Relaxed point defects in HfLi2N2 (P-3m1)

Each is one defect in a periodic cell, named by the atoms that it adds and removes. Nearby atoms may have rearranged, and its site needn't be the most stable one. Unless it was free, the lattice is the bulk crystal's, which may come from another functional.

One N vacancy (Hf16Li32N31), relaxed in r2SCAN:
79
Lattice="1.622 8.428 -5.4228 1.622 8.428 5.4228 8.1098 -2.8093 5.4228" pbc="T T T"
Li 1.621 6.577 -3.361
Li 3.298 9.33 -3.332
Li 1.615 4.722 -2.099
Li 3.229 7.485 -2.073
N 3.232 3.739 -1.223
N 1.622 6.558 -1.205
N 4.856 6.552 -1.212
N 3.247 9.364 -1.208
Hf 1.704 2.857 -0.08
Hf 3.255 5.642 0.01
Hf 6.493 5.622 -0.005
Hf 4.839 8.431 0.009
Hf 3.24 11.235 0.012
Hf 6.482 11.259 0.008
Hf 4.881 14.031 0.008
N 3.234 1.881 1.199
N 1.624 4.67 1.199
N 4.873 4.686 1.204
N 8.123 4.691 1.191
N 3.252 7.487 1.215
N 6.502 7.499 1.191
N 4.864 10.297 1.209
N 8.106 10.287 1.194
N 3.24 13.11 1.209
N 6.481 13.106 1.212
N 4.852 15.923 1.194
Li 4.863 0.936 2.078
Li 3.239 3.743 2.068
Li 6.495 3.774 2.077
Li 4.894 6.547 2.077
Li 8.057 6.525 2.089
Li 1.62 6.553 2.078
Li 3.228 9.372 2.085
Li 6.506 9.352 2.062
Li 9.729 9.428 2.091
Li 4.851 12.165 2.084
Li 8.103 12.163 2.074
Li 6.475 14.982 2.074
Li 4.836 -0.956 3.321
Li 3.239 1.89 3.348
Li 6.493 1.912 3.323
Li 1.634 4.67 3.348
Li 4.864 4.681 3.341
Li 3.28 7.476 3.323
Li 4.897 10.275 3.324
Li 8.096 10.291 3.349
Li 6.486 13.109 3.344
Li 8.123 4.674 3.351
Li 6.487 7.507 3.351
Li 9.736 7.494 3.405
N 6.499 -1.867 4.225
N 4.876 0.933 4.197
N 8.11 0.925 4.23
N 3.248 3.748 4.218
N 6.487 3.75 4.215
N 1.624 6.566 4.197
N 4.869 6.552 4.215
N 8.112 6.556 4.211
N 3.234 9.371 4.23
N 6.49 9.363 4.218
N 9.733 9.367 4.215
N 8.102 12.167 4.211
Hf 6.407 0.046 5.339
Hf 1.622 8.335 5.339
Hf 8.112 2.806 5.425
Hf 6.49 5.62 5.415
Hf 9.719 5.616 5.426
Hf 4.864 8.431 5.425
Hf 8.102 8.418 5.426
Hf 6.514 11.236 5.433
Hf 9.72 11.212 5.431
N 8.11 4.679 6.633
N 6.485 7.493 6.633
N 9.729 7.49 6.635
N 8.11 10.31 6.638
Li 8.118 6.56 7.503
Li 9.73 9.346 7.508
Li 8.078 4.666 8.744
Li 9.731 7.491 8.795
